Relaxed structures from a DFT study of these cases:
- a 2-atom W cluster on α-cristobalite SiO2(101) with 4.9 NH2 per nm²
- a single W adatom on α-cristobalite SiO2(101) with 4.9 NH2 per nm²
- a 3-atom W cluster on α-cristobalite SiO2(101) with 4.9 NH2 per nm²
- a 4-atom W cluster on α-cristobalite SiO2(101) with 4.9 NH2 per nm²
- a 5-atom W cluster on α-cristobalite SiO2(101) with 4.9 NH2 per nm²
- a 6-atom W cluster on α-cristobalite SiO2(101) with 4.9 NH2 per nm²

They can include metastable forms and reference structures, such as a clean host or a free molecule. Learned potentials proposed many of the starting structures, and made any amorphous part.

A slab (H24N8O56Si32W3), relaxed in r2SCAN+rVV10 with the first 40 atoms held:
123
Lattice="12.8567 0 0 -2.0524 12.6918 0 0 0 27.6" pbc="T T F"
H 7.08 2.814 2
H 3.353 5.987 2
H -0.375 9.16 2
H 8.755 12.333 2
H 1.73 0.184 2.474
H 10.859 3.357 2.474
H 7.132 6.53 2.474
H 3.405 9.703 2.474
O 5.86 1.102 3.332
O 2.133 4.275 3.332
O 11.262 7.448 3.332
O 7.535 10.621 3.332
Si 6.589 2.542 3.355
Si 2.862 5.715 3.355
Si -0.866 8.888 3.355
Si 8.264 12.061 3.355
Si 2.254 0.294 3.843
O 9.267 0.518 3.774
Si 11.383 3.467 3.843
O 5.539 3.691 3.774
Si 7.656 6.64 3.843
O 1.812 6.864 3.774
Si 3.929 9.813 3.843
O 10.941 10.037 3.774
O 0 2.816 3.898
O 9.129 5.989 3.898
O 5.402 9.162 3.898
O 1.675 12.335 3.898
Si 5.232 0.017 4.345
O 2.383 1.84 4.29
Si 1.505 3.19 4.345
O 11.512 5.013 4.29
Si 10.634 6.363 4.345
O 7.785 8.186 4.29
Si 6.907 9.536 4.345
O 4.058 11.359 4.29
O 7.806 2.578 4.414
O 4.078 5.75 4.414
O 0.351 8.923 4.414
O 9.48 12.096 4.414
Si 5.377 4.894 4.849
Si 1.646 8.059 4.84
Si 9.106 1.72 4.852
O 10.408 2.676 4.864
O 6.68 5.848 4.865
O 2.947 9.02 4.867
Si 10.781 11.238 4.855
O -0.772 12.194 4.863
O 5.22 0.641 5.845
O 1.522 3.865 5.803
O 10.668 7.008 5.82
O 6.949 10.168 5.827
O 8.911 1.154 6.349
O 1.427 7.412 6.302
O 5.189 4.324 6.351
O 10.629 10.666 6.36
O 0.161 2.204 7.289
Si 0.911 3.631 7.272
Si 10.082 6.798 7.304
O 5.535 8.54 7.316
Si 6.346 9.941 7.302
Si 4.686 0.426 7.35
O 9.304 5.381 7.353
O 1.861 11.698 7.43
O 9.065 8.003 7.645
O -0.114 4.815 7.65
O 5.349 11.156 7.659
Si 9.499 1.337 7.85
O 3.648 1.593 7.784
Si 5.785 4.52 7.844
Si 2.043 7.591 7.782
O 3.513 6.944 7.891
Si -1.702 10.872 7.88
O 10.976 0.703 7.96
O 7.244 3.858 7.972
O 2.19 9.171 8.095
O -0.233 10.208 8.083
O 9.615 2.894 8.273
O 2.159 3.704 8.302
O 5.909 6.074 8.271
O -1.555 12.433 8.258
O 5.898 0.465 8.413
Si 12.494 1.112 8.378
Si 8.764 4.266 8.396
O 11.292 6.843 8.375
Si 5.003 7.416 8.35
O 7.524 9.948 8.405
Si 1.321 10.501 8.358
Si 3.439 2.857 8.776
Si -0.279 5.953 8.804
O 1.055 6.883 8.849
Si 8.856 9.116 8.813
Si 5.154 12.282 8.814
O 8.504 0.558 8.858
O 4.768 3.762 8.862
O 10.138 10.106 8.87
N -0.106 1.764 9.917
N 5.129 8.06 9.923
N 8.975 4.895 9.963
N 1.617 10.901 10.039
H 8.783 5.881 10.119
H 4.802 9.009 10.071
H 12.376 2.67 10.171
N -0.513 5.244 10.329
N 8.64 8.378 10.331
H 2.603 10.73 10.253
N 4.824 11.518 10.305
N 3.039 2.326 10.396
H 2.046 2.496 10.562
H 11.376 5.1 10.596
H 7.68 8.272 10.636
H 0.033 1.159 10.722
H 4.87 7.479 10.708
H 1.07 10.325 10.678
H 8.669 4.347 10.754
H 5.625 11.145 10.801
W 3.261 0.183 11.031
H 4.254 12.05 10.975
H 3.581 2.777 11.127
H 0.039 5.558 11.112
H 9.239 8.654 11.093
W -0.09 12.476 12.843
W 4.246 0.15 13.057

A slab (H24N8O56Si32W3), relaxed in r2SCAN+rVV10 with the first 40 atoms held:
123
Lattice="12.8567 0 0 -2.0524 12.6918 0 0 0 27.6" pbc="T T F"
H 7.08 2.814 2
H 3.353 5.987 2
H -0.375 9.16 2
H 8.755 12.333 2
H 1.73 0.184 2.474
H 10.859 3.357 2.474
H 7.132 6.53 2.474
H 3.405 9.703 2.474
O 5.86 1.102 3.332
O 2.133 4.275 3.332
O 11.262 7.448 3.332
O 7.535 10.621 3.332
Si 6.589 2.542 3.355
Si 2.862 5.715 3.355
Si -0.866 8.888 3.355
Si 8.264 12.061 3.355
Si 2.254 0.294 3.843
O 9.267 0.518 3.774
Si 11.383 3.467 3.843
O 5.539 3.691 3.774
Si 7.656 6.64 3.843
O 1.812 6.864 3.774
Si 3.929 9.813 3.843
O 10.941 10.037 3.774
O 0 2.816 3.898
O 9.129 5.989 3.898
O 5.402 9.162 3.898
O 1.675 12.335 3.898
Si 5.232 0.017 4.345
O 2.383 1.84 4.29
Si 1.505 3.19 4.345
O 11.512 5.013 4.29
Si 10.634 6.363 4.345
O 7.785 8.186 4.29
Si 6.907 9.536 4.345
O 4.058 11.359 4.29
O 7.806 2.578 4.414
O 4.078 5.75 4.414
O 0.351 8.923 4.414
O 9.48 12.096 4.414
Si 9.097 1.722 4.838
Si 1.649 8.066 4.847
O 10.41 2.666 4.87
Si 5.38 4.893 4.851
O 6.681 5.85 4.864
O 2.955 9.016 4.864
Si 10.78 11.236 4.853
O -0.777 12.199 4.866
O 5.32 0.657 5.822
O 10.676 7.023 5.81
O 6.946 10.164 5.833
O 1.462 3.789 5.854
O 8.824 1.146 6.318
O 5.219 4.313 6.35
O 1.444 7.484 6.338
O 10.624 10.639 6.349
O 1.985 11.588 7.245
Si 4.755 0.34 7.294
O 9.483 5.271 7.335
Si 10.151 6.74 7.301
O 5.68 8.422 7.328
Si 6.416 9.857 7.324
Si 1.023 3.553 7.394
O 0.223 2.149 7.504
O 10.955 0.578 7.712
O 3.695 1.486 7.688
O 9.066 7.861 7.707
Si 9.486 1.255 7.779
Si 5.859 4.445 7.833
O 3.566 6.962 7.828
Si 2.114 7.658 7.803
O 5.363 10.998 7.766
O 7.353 3.839 7.888
O 0.019 4.726 7.888
Si -1.646 10.778 7.852
O -0.15 10.194 7.982
O 2.28 9.21 8.214
Si 12.396 0.957 8.338
O 9.681 2.782 8.281
O 2.351 3.579 8.308
O 5.935 5.983 8.323
O 11.403 6.855 8.313
Si 1.386 10.558 8.348
O -1.583 12.334 8.303
O 5.948 0.39 8.39
Si 8.867 4.186 8.367
Si 5.055 7.339 8.36
O 7.636 9.914 8.38
O 8.55 0.464 8.829
Si 3.603 2.675 8.786
O 4.929 3.59 8.839
Si -0.18 6.013 8.845
Si 8.918 9.027 8.832
Si 5.182 12.202 8.828
O 1.131 6.947 8.873
O 10.248 9.955 8.856
N 9.085 4.805 9.938
N 5.137 7.978 9.943
N 1.509 11.268 9.895
N 12.226 1.39 10.015
H 8.876 5.784 10.108
H 4.61 8.831 10.094
H 11.644 2.202 10.205
H 3.691 0.862 10.269
N 3.433 1.852 10.314
N 8.684 8.345 10.371
H 2.407 11.159 10.357
N 4.865 11.534 10.371
N -0.491 5.595 10.512
H 11.902 0.637 10.619
H 11.492 5.078 10.621
H 7.722 8.188 10.647
H 0.757 11.144 10.561
H 8.796 4.251 10.732
H 4.903 7.326 10.684
H 5.571 10.895 10.718
W 1.298 2.075 10.976
H 3.869 2.304 11.114
H -0.596 6.436 11.083
H 9.23 8.687 11.147
H 4.642 12.187 11.111
W 1.19 4.374 11.477
W 0.923 2.771 13.075

A slab (H24N8O56Si32W3), relaxed in r2SCAN+rVV10 with the first 40 atoms held:
123
Lattice="12.8567 0 0 -2.0524 12.6918 0 0 0 27.6" pbc="T T F"
H 7.08 2.814 2
H 3.353 5.987 2
H -0.375 9.16 2
H 8.755 12.333 2
H 1.73 0.184 2.474
H 10.859 3.357 2.474
H 7.132 6.53 2.474
H 3.405 9.703 2.474
O 5.86 1.102 3.332
O 2.133 4.275 3.332
O 11.262 7.448 3.332
O 7.535 10.621 3.332
Si 6.589 2.542 3.355
Si 2.862 5.715 3.355
Si -0.866 8.888 3.355
Si 8.264 12.061 3.355
Si 2.254 0.294 3.843
O 9.267 0.518 3.774
Si 11.383 3.467 3.843
O 5.539 3.691 3.774
Si 7.656 6.64 3.843
O 1.812 6.864 3.774
Si 3.929 9.813 3.843
O 10.941 10.037 3.774
O 0 2.816 3.898
O 9.129 5.989 3.898
O 5.402 9.162 3.898
O 1.675 12.335 3.898
Si 5.232 0.017 4.345
O 2.383 1.84 4.29
Si 1.505 3.19 4.345
O 11.512 5.013 4.29
Si 10.634 6.363 4.345
O 7.785 8.186 4.29
Si 6.907 9.536 4.345
O 4.058 11.359 4.29
O 7.806 2.578 4.414
O 4.078 5.75 4.414
O 0.351 8.923 4.414
O 9.48 12.096 4.414
Si 9.107 1.724 4.846
Si 5.374 4.886 4.845
Si 1.641 8.066 4.834
Si 10.786 11.242 4.84
O 10.409 2.678 4.863
O 6.673 5.851 4.868
O 2.954 9.011 4.869
O -0.773 12.199 4.862
O 5.329 0.652 5.829
O 1.584 3.846 5.813
O 10.611 7.029 5.83
O 6.885 10.063 5.881
O 8.955 1.143 6.345
O 5.201 4.224 6.31
O 1.349 7.476 6.305
O 10.63 10.652 6.326
Si 4.824 0.35 7.33
O 0.354 2.082 7.281
Si 1.075 3.524 7.305
O 9.42 5.292 7.331
O 2.113 11.572 7.322
Si 10.174 6.719 7.359
Si 6.454 9.845 7.422
O 3.586 6.933 7.517
O 3.744 1.471 7.747
O 0.007 4.646 7.739
Si 2.104 7.556 7.72
O 5.689 8.445 7.652
O 11.102 0.635 7.848
Si 9.642 1.311 7.801
O 7.36 3.727 7.821
Si 5.874 4.346 7.773
O -0.027 10.176 7.778
Si -1.513 10.796 7.771
O 5.452 11.041 7.856
O 9.137 7.8 7.987
O 5.986 5.914 8.163
Si 12.615 1.007 8.333
O 9.766 2.852 8.268
O 2.316 3.561 8.337
Si 8.839 4.179 8.348
O 11.477 6.743 8.311
Si 4.98 7.161 8.32
O 2.276 9.071 8.261
Si 1.471 10.482 8.336
O -1.431 12.334 8.257
O 6.053 0.439 8.394
O 7.784 9.985 8.357
O 8.675 0.546 8.85
Si 3.578 2.671 8.833
O 4.924 3.587 8.845
Si -0.128 5.85 8.818
O 1.253 6.718 8.817
O 10.431 9.964 8.791
Si 5.309 12.307 8.848
Si 9.07 9.107 8.949
N -0.086 1.657 9.898
N 8.917 4.802 9.93
N 1.633 11.082 9.909
H -0.336 2.63 10.048
N 4.449 7.037 10.012
H 8.473 5.695 10.121
H 1.378 12.034 10.134
H 3.473 7.323 10.17
H 4.527 6.06 10.302
N 3.313 2.056 10.389
N -0.406 5.247 10.379
N 5.305 11.754 10.507
N 8.877 9.018 10.639
H 12.474 1.099 10.687
H 2.349 1.921 10.667
H 8.748 4.175 10.703
H 11.486 5.202 10.68
W 6.983 10.172 10.732
H 1.568 10.477 10.712
H 4.516 11.172 10.792
H 9.678 9.539 11.005
H 0.201 5.513 11.138
H 3.894 2.337 11.162
H 5.41 12.5 11.189
W 5.597 8.409 11.28
W 7.621 8.724 12.421
H 7.208 9.018 14.101

A slab (H24N8O56Si32W3, net moment 2 μB), relaxed in PBEsol with the first 40 atoms held:
123
Lattice="12.8567 0 0 -2.0524 12.6918 0 0 0 27.6" pbc="T T F"
H 7.08 2.814 2
H 3.353 5.987 2
H -0.375 9.16 2
H 8.755 12.333 2
H 1.73 0.184 2.474
H 10.859 3.357 2.474
H 7.132 6.53 2.474
H 3.405 9.703 2.474
O 5.86 1.102 3.332
O 2.133 4.275 3.332
O 11.262 7.448 3.332
O 7.535 10.621 3.332
Si 6.589 2.542 3.355
Si 2.862 5.715 3.355
Si -0.866 8.888 3.355
Si 8.264 12.061 3.355
Si 2.254 0.294 3.843
O 9.267 0.518 3.774
Si 11.383 3.467 3.843
O 5.539 3.691 3.774
Si 7.656 6.64 3.843
O 1.812 6.864 3.774
Si 3.929 9.813 3.843
O 10.941 10.037 3.774
O 0 2.816 3.898
O 9.129 5.989 3.898
O 5.402 9.162 3.898
O 1.675 12.335 3.898
Si 5.232 0.017 4.345
O 2.383 1.84 4.29
Si 1.505 3.19 4.345
O 11.512 5.013 4.29
Si 10.634 6.363 4.345
O 7.785 8.186 4.29
Si 6.907 9.536 4.345
O 4.058 11.359 4.29
O 7.806 2.578 4.414
O 4.078 5.75 4.414
O 0.351 8.923 4.414
O 9.48 12.096 4.414
Si 9.105 1.719 4.865
O 10.415 2.673 4.882
Si 5.378 4.892 4.867
O 6.688 5.846 4.881
Si 1.654 8.065 4.853
O 2.96 9.022 4.88
Si 10.781 11.24 4.857
O -0.769 12.196 4.881
O 5.279 0.637 5.847
O 1.508 3.8 5.849
O 6.967 10.147 5.848
O 10.66 6.972 5.852
O 1.456 7.457 6.34
O 8.891 1.162 6.373
O 5.166 4.347 6.381
O 10.573 10.666 6.357
Si 4.648 0.391 7.319
Si 0.937 3.549 7.341
O 9.284 5.283 7.347
Si 10.044 6.713 7.326
O 5.559 8.458 7.303
Si 6.332 9.887 7.313
O 1.737 11.704 7.284
O 0.123 2.146 7.388
O 5.287 11.077 7.642
O 3.665 1.625 7.681
O -0.092 4.748 7.734
O 9.018 7.904 7.706
Si 2.052 7.709 7.831
Si 9.432 1.294 7.9
Si 5.74 4.484 7.899
Si -1.743 10.82 7.878
O 10.908 0.627 8.017
O 7.207 3.809 7.998
O 3.496 7.003 7.98
O -0.279 10.145 8.036
O 2.202 9.294 8.113
Si 12.426 1.04 8.443
O 9.574 2.837 8.397
O 2.136 3.594 8.422
Si 8.719 4.222 8.448
O 5.88 6.036 8.378
Si 5.005 7.402 8.409
Si 1.248 10.58 8.353
O -1.598 12.369 8.35
O 5.795 0.298 8.468
O 11.22 6.753 8.451
O 7.48 9.888 8.466
Si -0.295 5.934 8.817
O 0.984 6.959 8.818
O 8.415 0.507 8.888
Si 3.453 2.734 8.862
O 4.752 3.708 8.923
Si 8.817 9.047 8.85
O 10.093 10.053 8.866
Si 5.104 12.162 8.852
N -0.224 1.647 10.035
N 8.91 4.913 10.001
N 5.154 8.096 10.015
H 5.339 9.117 10.013
N 1.365 11.245 9.979
H 2.038 12.025 10.049
H 8.59 5.881 10.127
H 12.198 2.554 10.221
H 0.452 11.658 10.225
N 5.019 11.362 10.347
N 3.209 2.005 10.381
N 8.598 8.323 10.395
N -0.378 5.498 10.481
H 5.951 7.655 10.499
H 2.223 1.861 10.622
H 4.185 10.811 10.657
H 12.405 1.008 10.798
H 8.623 4.352 10.803
H 0.289 4.821 10.859
H 11.539 5.366 10.869
H 9.477 8.101 10.873
H 8.025 8.87 11.043
W 1.202 7.506 11.149
H 3.722 2.379 11.178
H 5.456 11.792 11.161
W 3.361 8.102 11.574
W 1.707 9.688 11.651

A slab (H24N8O56Si32W3, net moment 2 μB), relaxed in rev-vdW-DF2 with the first 40 atoms held:
123
Lattice="12.8567 0 0 -2.0524 12.6918 0 0 0 27.6" pbc="T T F"
H 7.08 2.814 2
H 3.353 5.987 2
H -0.375 9.16 2
H 8.755 12.333 2
H 1.73 0.184 2.474
H 10.859 3.357 2.474
H 7.132 6.53 2.474
H 3.405 9.703 2.474
O 5.86 1.102 3.332
O 2.133 4.275 3.332
O 11.262 7.448 3.332
O 7.535 10.621 3.332
Si 6.589 2.542 3.355
Si 2.862 5.715 3.355
Si -0.866 8.888 3.355
Si 8.264 12.061 3.355
Si 2.254 0.294 3.843
O 9.267 0.518 3.774
Si 11.383 3.467 3.843
O 5.539 3.691 3.774
Si 7.656 6.64 3.843
O 1.812 6.864 3.774
Si 3.929 9.813 3.843
O 10.941 10.037 3.774
O 0 2.816 3.898
O 9.129 5.989 3.898
O 5.402 9.162 3.898
O 1.675 12.335 3.898
Si 5.232 0.017 4.345
O 2.383 1.84 4.29
Si 1.505 3.19 4.345
O 11.512 5.013 4.29
Si 10.634 6.363 4.345
O 7.785 8.186 4.29
Si 6.907 9.536 4.345
O 4.058 11.359 4.29
O 7.806 2.578 4.414
O 4.078 5.75 4.414
O 0.351 8.923 4.414
O 9.48 12.096 4.414
Si 9.103 1.716 4.868
O 10.416 2.673 4.892
Si 5.377 4.888 4.871
O 6.689 5.846 4.892
Si 1.653 8.062 4.86
O 2.961 9.021 4.89
Si 10.78 11.237 4.863
O -0.767 12.195 4.892
O 5.276 0.65 5.846
O 1.523 3.81 5.849
O 6.958 10.161 5.848
O 10.658 6.987 5.851
O 1.45 7.44 6.345
O 8.873 1.137 6.367
O 5.153 4.319 6.377
O 10.563 10.644 6.358
Si 4.65 0.393 7.322
Si 0.94 3.544 7.337
O 9.291 5.277 7.337
Si 10.041 6.717 7.326
O 5.57 8.448 7.303
Si 6.327 9.891 7.316
O 1.777 11.676 7.285
O 0.146 2.124 7.367
O 3.632 1.602 7.695
O -0.114 4.731 7.717
O 9.001 7.897 7.72
O 5.263 11.065 7.667
Si 2.059 7.667 7.838
Si 9.455 1.267 7.882
Si 5.756 4.447 7.887
Si -1.727 10.792 7.873
O 10.93 0.584 7.959
O 7.224 3.761 7.958
O 3.509 6.963 7.977
O -0.259 10.106 8.004
O 2.22 9.252 8.149
Si 1.265 10.55 8.345
O -1.561 12.346 8.338
Si 12.442 1.009 8.416
O 9.62 2.818 8.363
O 2.131 3.599 8.435
Si 8.735 4.189 8.421
O 5.914 6.007 8.353
Si 5.026 7.369 8.397
O 5.806 0.33 8.469
O 11.222 6.759 8.453
O 7.483 9.906 8.466
Si -0.303 5.912 8.816
O 0.999 6.913 8.834
O 8.442 0.498 8.892
Si 3.447 2.727 8.875
O 4.766 3.683 8.921
Si 8.813 9.051 8.863
O 10.111 10.035 8.877
Si 5.107 12.178 8.864
N -0.258 1.618 10.016
N 8.898 4.858 9.991
N 5.17 8.042 10.016
H 5.353 9.058 10.024
N 1.344 11.204 9.982
H 8.544 5.808 10.139
H 2.003 11.992 10.078
H 12.114 2.495 10.212
H 0.423 11.592 10.234
N 3.224 2.011 10.407
N 8.576 8.337 10.412
N 5.024 11.406 10.377
N -0.403 5.43 10.469
H 5.963 7.599 10.502
H 2.252 1.855 10.681
H 4.207 10.847 10.689
H 12.413 0.96 10.774
H 8.635 4.271 10.782
H 0.244 4.718 10.818
H 11.515 5.303 10.852
H 9.444 8.076 10.891
H 8.021 8.897 11.062
H 3.76 2.381 11.19
W 1.205 7.436 11.247
H 5.462 11.846 11.183
W 3.376 8.044 11.647
W 1.714 9.635 11.709

A slab (H24N8O56Si32W3), relaxed in PBEsol with the first 40 atoms held:
123
Lattice="12.8567 0 0 -2.0524 12.6918 0 0 0 27.6" pbc="T T F"
H 7.08 2.814 2
H 3.353 5.987 2
H -0.375 9.16 2
H 8.755 12.333 2
H 1.73 0.184 2.474
H 10.859 3.357 2.474
H 7.132 6.53 2.474
H 3.405 9.703 2.474
O 5.86 1.102 3.332
O 2.133 4.275 3.332
O 11.262 7.448 3.332
O 7.535 10.621 3.332
Si 6.589 2.542 3.355
Si 2.862 5.715 3.355
Si -0.866 8.888 3.355
Si 8.264 12.061 3.355
Si 2.254 0.294 3.843
O 9.267 0.518 3.774
Si 11.383 3.467 3.843
O 5.539 3.691 3.774
Si 7.656 6.64 3.843
O 1.812 6.864 3.774
Si 3.929 9.813 3.843
O 10.941 10.037 3.774
O 0 2.816 3.898
O 9.129 5.989 3.898
O 5.402 9.162 3.898
O 1.675 12.335 3.898
Si 5.232 0.017 4.345
O 2.383 1.84 4.29
Si 1.505 3.19 4.345
O 11.512 5.013 4.29
Si 10.634 6.363 4.345
O 7.785 8.186 4.29
Si 6.907 9.536 4.345
O 4.058 11.359 4.29
O 7.806 2.578 4.414
O 4.078 5.75 4.414
O 0.351 8.923 4.414
O 9.48 12.096 4.414
Si 9.11 1.72 4.868
O 10.415 2.678 4.88
Si 5.38 4.894 4.864
O 6.687 5.85 4.882
Si 1.649 8.058 4.855
O 2.953 9.022 4.884
Si 10.784 11.237 4.871
O -0.765 12.195 4.88
O 1.521 3.859 5.813
O 10.671 7.007 5.827
O 6.935 10.168 5.838
O 5.219 0.635 5.857
O 1.43 7.413 6.328
O 8.923 1.17 6.382
O 5.192 4.34 6.382
O 10.629 10.683 6.392
O 0.145 2.209 7.332
Si 0.9 3.641 7.287
Si 10.069 6.805 7.313
O 5.505 8.548 7.345
Si 6.326 9.949 7.32
Si 4.666 0.431 7.364
O 9.281 5.388 7.371
O 1.825 11.706 7.45
O -0.134 4.835 7.634
O 9.049 8.023 7.627
O 5.328 11.172 7.679
O 3.629 1.618 7.77
Si 2.019 7.596 7.827
Si 9.484 1.362 7.903
Si 5.767 4.541 7.892
Si -1.722 10.885 7.93
O 3.493 6.946 7.974
O 10.961 0.723 8.061
O 7.227 3.873 8.052
O 2.171 9.18 8.145
O -0.255 10.213 8.159
O 9.602 2.92 8.343
O 2.147 3.739 8.324
O 5.898 6.096 8.337
O -1.57 12.445 8.334
O 5.869 0.479 8.446
O 11.271 6.864 8.4
Si 4.986 7.442 8.415
O 7.506 9.964 8.431
Si 1.306 10.518 8.415
Si 12.49 1.139 8.456
Si 8.752 4.3 8.458
Si 3.418 2.862 8.796
Si -0.309 5.944 8.823
Si 8.833 9.106 8.829
O 8.476 0.578 8.906
O 4.746 3.777 8.912
O 1.026 6.882 8.898
O 10.112 10.108 8.921
Si 5.128 12.289 8.852
N -0.06 1.815 9.988
N 9 4.965 10.014
N 5.148 8.112 9.982
H 8.812 5.97 10.139
H 4.834 9.082 10.106
N 1.658 10.928 10.089
H -0.431 2.744 10.222
N -0.592 5.177 10.322
N 8.581 8.311 10.323
H 2.667 10.765 10.264
N 2.969 2.292 10.395
N 4.777 11.528 10.351
H 1.935 2.381 10.47
H 11.26 5.067 10.525
H 7.589 8.228 10.573
H 0.041 1.203 10.81
H 8.66 4.438 10.819
H 4.85 7.547 10.777
H 1.124 10.358 10.763
H 5.588 11.191 10.877
W 3.293 0.198 11.046
H 4.175 12.076 11.007
H -0.088 5.508 11.143
H 9.135 8.616 11.123
H 3.42 2.79 11.172
W -0.046 12.476 12.872
W 4.284 0.207 13.074

A slab (H24N8O56Si32W3), relaxed in rev-vdW-DF2 with the first 40 atoms held:
123
Lattice="12.8567 0 0 -2.0524 12.6918 0 0 0 27.6" pbc="T T F"
H 7.08 2.814 2
H 3.353 5.987 2
H -0.375 9.16 2
H 8.755 12.333 2
H 1.73 0.184 2.474
H 10.859 3.357 2.474
H 7.132 6.53 2.474
H 3.405 9.703 2.474
O 5.86 1.102 3.332
O 2.133 4.275 3.332
O 11.262 7.448 3.332
O 7.535 10.621 3.332
Si 6.589 2.542 3.355
Si 2.862 5.715 3.355
Si -0.866 8.888 3.355
Si 8.264 12.061 3.355
Si 2.254 0.294 3.843
O 9.267 0.518 3.774
Si 11.383 3.467 3.843
O 5.539 3.691 3.774
Si 7.656 6.64 3.843
O 1.812 6.864 3.774
Si 3.929 9.813 3.843
O 10.941 10.037 3.774
O 0 2.816 3.898
O 9.129 5.989 3.898
O 5.402 9.162 3.898
O 1.675 12.335 3.898
Si 5.232 0.017 4.345
O 2.383 1.84 4.29
Si 1.505 3.19 4.345
O 11.512 5.013 4.29
Si 10.634 6.363 4.345
O 7.785 8.186 4.29
Si 6.907 9.536 4.345
O 4.058 11.359 4.29
O 7.806 2.578 4.414
O 4.078 5.75 4.414
O 0.351 8.923 4.414
O 9.48 12.096 4.414
Si 9.107 1.717 4.871
O 10.416 2.677 4.891
Si 5.378 4.89 4.868
O 6.688 5.849 4.892
Si 1.647 8.055 4.859
O 2.955 9.021 4.893
Si 10.782 11.234 4.875
O -0.763 12.194 4.89
O 1.521 3.871 5.814
O 10.669 7.015 5.83
O 6.946 10.175 5.839
O 5.223 0.646 5.858
O 1.419 7.395 6.327
O 8.903 1.143 6.376
O 5.181 4.31 6.377
O 10.618 10.656 6.388
O 0.166 2.191 7.317
Si 0.904 3.636 7.29
Si 10.076 6.801 7.323
O 5.535 8.525 7.338
Si 6.337 9.943 7.322
Si 4.676 0.427 7.369
O 9.307 5.368 7.375
O 1.854 11.685 7.445
O -0.141 4.817 7.665
O 9.038 8.004 7.659
O 5.317 11.155 7.68
O 3.618 1.595 7.794
Si 2.052 7.568 7.813
Si 9.508 1.32 7.884
Si 5.795 4.498 7.877
O 3.524 6.897 7.917
Si -1.696 10.853 7.916
O 10.985 0.659 7.986
O 7.256 3.813 7.997
O 2.227 9.156 8.125
O -0.227 10.161 8.108
O 9.653 2.882 8.318
O 2.154 3.734 8.333
O 5.944 6.059 8.313
O -1.52 12.419 8.31
Si 12.503 1.097 8.421
Si 8.775 4.251 8.436
O 11.285 6.868 8.409
Si 5.013 7.397 8.39
O 7.514 9.97 8.442
Si 1.332 10.48 8.391
O 5.882 0.48 8.455
Si 3.425 2.855 8.812
Si -0.293 5.949 8.843
O 8.505 0.55 8.908
O 4.775 3.748 8.915
O 1.06 6.871 8.899
Si 8.841 9.109 8.852
O 10.139 10.094 8.925
Si 5.139 12.277 8.857
N -0.108 1.76 9.97
N 8.976 4.888 10.013
N 5.133 8.043 9.973
H 4.795 8.998 10.123
N 1.63 10.877 10.085
H 12.35 2.669 10.215
H 8.766 5.88 10.166
H 2.628 10.704 10.295
N 2.998 2.312 10.433
N -0.547 5.221 10.367
N 8.608 8.349 10.369
N 4.804 11.506 10.357
H 1.985 2.459 10.565
H 11.325 5.088 10.618
H 7.632 8.251 10.658
H 1.077 10.291 10.725
H -0.002 1.144 10.785
H 8.655 4.33 10.803
H 4.861 7.451 10.757
H 5.62 11.147 10.86
H 4.228 12.049 11.03
W 3.26 0.168 11.067
H 9.198 8.638 11.146
H 3.51 2.791 11.182
H -0.003 5.542 11.164
W -0.1 12.434 12.888
W 4.244 0.152 13.112
